Relaxed point defects in Sc7GeS5 (Cmcm)

Each is one defect in a periodic cell, named by the atoms that it adds and removes. Nearby atoms may have rearranged, and its site needn't be the most stable one. Unless it was free, the lattice is the bulk crystal's, which may come from another functional.

One S vacancy (Ge6S29Sc42), relaxed in r2SCAN:
77
Lattice="-5.5611 -6.0311 0 0 -12.0622 0 0 -24.1244 21.5737" pbc="T T T"
S -3.701 -12.062 0
S -1.86 -6.031 0
Sc -3.676 -16.401 0.8
Sc -1.885 -10.37 0.8
Sc 0 -4.363 0.775
S -1.846 -14.779 1.555
S 0 -8.774 1.562
S -3.715 -8.748 1.555
Sc -3.71 -13.226 2.482
Sc -1.851 -7.195 2.482
Sc 0 -13.261 2.575
S -3.714 -17.558 3.055
S -1.847 -11.527 3.055
S 0 -5.479 3.071
Sc -1.871 -15.905 3.829
Sc -3.69 -9.874 3.829
Sc 0 -9.885 3.83
Sc -3.706 -18.498 5.384
Ge -3.712 -14.434 5.378
Ge 0 -14.447 5.36
Sc -1.855 -12.467 5.384
Ge -1.849 -8.403 5.378
Sc 0 -6.427 5.391
Sc -3.703 -21.916 6.933
Sc -1.858 -15.885 6.933
Sc 0 -9.854 6.936
S -3.708 -17.53 7.702
S 0 -17.523 7.705
S -1.853 -11.499 7.702
Sc -3.711 -25.27 8.288
Sc -1.851 -19.239 8.288
Sc 0 -13.201 8.3
S -3.707 -20.811 9.218
S 0 -20.812 9.22
S -1.854 -14.78 9.218
Sc -1.853 -22.447 9.991
Sc -3.708 -16.416 9.991
Sc 0 -16.416 9.993
S -3.706 -24.124 10.787
S -1.855 -18.093 10.787
S 0 -12.062 10.787
Sc -1.853 -25.802 11.583
Sc -3.708 -19.771 11.583
Sc 0 -19.77 11.581
S -3.707 -27.437 12.356
S -1.854 -21.406 12.356
S 0 -15.375 12.354
Sc -3.711 -22.979 13.286
Sc 0 -22.985 13.274
Sc -1.851 -16.948 13.286
S -3.708 -30.719 13.871
S -1.853 -24.687 13.871
S 0 -18.663 13.868
Sc -3.703 -26.333 14.64
Sc 0 -26.333 14.637
Sc -1.858 -20.302 14.64
Ge -3.712 -33.815 16.195
Sc -3.706 -29.751 16.19
Sc 0 -29.76 16.182
Ge -1.849 -27.784 16.195
Sc -1.855 -23.72 16.19
Ge 0 -21.74 16.214
Sc -1.871 -32.343 17.745
Sc -3.69 -26.312 17.745
Sc 0 -26.302 17.743
S -3.714 -30.691 18.518
S 0 -30.708 18.503
S -1.847 -24.66 18.518
Sc 0 -22.926 18.999
Sc -3.71 -35.023 19.091
Sc -1.851 -28.992 19.091
S -1.846 -33.47 20.019
S -3.715 -27.439 20.019
S 0 -27.413 20.011
Sc -3.676 -31.847 20.774
Sc 0 -31.824 20.799
Sc -1.885 -25.816 20.774
